Relaxed crystal structures

Nd3S2Br5 (Pnma), relaxed in r2SCAN+rVV10:
{"group": "Pnma", "cell": {"a": 7.217, "b": 22.469, "c": 6.832}, "sites": [["Nd", "4c", 0.046, 0.25, 0.0556], ["Nd", "8d", 0.1202, 0.1028, 0.4457], ["S", "8d", 0.1667, 0.6741, 0.694], ["Br", "4c", 0.1685, 0.25, 0.6332], ["Br", "8d", 0.0191, 0.6192, 0.1482], ["Br", "8d", 0.182, 0.5197, 0.6641]]}

Er3O2F5 (Pnma), relaxed in r2SCAN+rVV10:
{"group": "Pnma", "cell": {"a": 5.538, "b": 16.798, "c": 5.267}, "sites": [["Er", "4c", 0.2425, 0.25, 0.0413], ["Er", "8d", 0.1773, 0.0969, 0.4628], ["O", "8d", 0.0338, 0.6682, 0.7986], ["F", "4c", 0.1189, 0.25, 0.636], ["F", "8d", 0.1088, 0.5127, 0.7206], ["F", "8d", 0.1633, 0.6262, 0.3296]]}

Nd3Se2I5 (Pnma), relaxed in r2SCAN+rVV10:
{"group": "Pnma", "cell": {"a": 7.691, "b": 24.053, "c": 7.263}, "sites": [["Nd", "4c", 0.0427, 0.25, 0.0642], ["Nd", "8d", 0.1179, 0.1067, 0.4387], ["Se", "8d", 0.1692, 0.6761, 0.6914], ["I", "4c", 0.1663, 0.25, 0.6333], ["I", "8d", 0.0198, 0.6184, 0.1456], ["I", "8d", 0.1842, 0.5224, 0.6591]]}

Nd3S2I5 (Pnma), relaxed in r2SCAN+rVV10:
{"group": "Pnma", "cell": {"a": 7.519, "b": 23.971, "c": 7.203}, "sites": [["Nd", "4c", 0.0484, 0.25, 0.0736], ["Nd", "8d", 0.1132, 0.1118, 0.4311], ["S", "8d", 0.1691, 0.6785, 0.6986], ["I", "4c", 0.1624, 0.25, 0.6297], ["I", "8d", 0.017, 0.6185, 0.1436], ["I", "8d", 0.1853, 0.525, 0.6634]]}

Dy3S2Cl5 (Pnma), relaxed in r2SCAN+rVV10:
{"group": "Pnma", "cell": {"a": 6.774, "b": 21.431, "c": 6.3}, "sites": [["Dy", "4c", 0.0359, 0.25, 0.0492], ["Dy", "8d", 0.1213, 0.0976, 0.4511], ["S", "8d", 0.1714, 0.6721, 0.6868], ["Cl", "4c", 0.18, 0.25, 0.6508], ["Cl", "8d", 0.0358, 0.6174, 0.1612], ["Cl", "8d", 0.1708, 0.5188, 0.6749]]}

NdSI (R-3m), relaxed in r2SCAN+rVV10:
{"group": "R-3m", "cell": {"a": 4.624, "c": 32.799}, "sites": [["Nd", "6c", 0, 0, 0.1115], ["S", "6c", 0, 0, 0.1985], ["I", "6c", 0, 0, 0.3837]]}
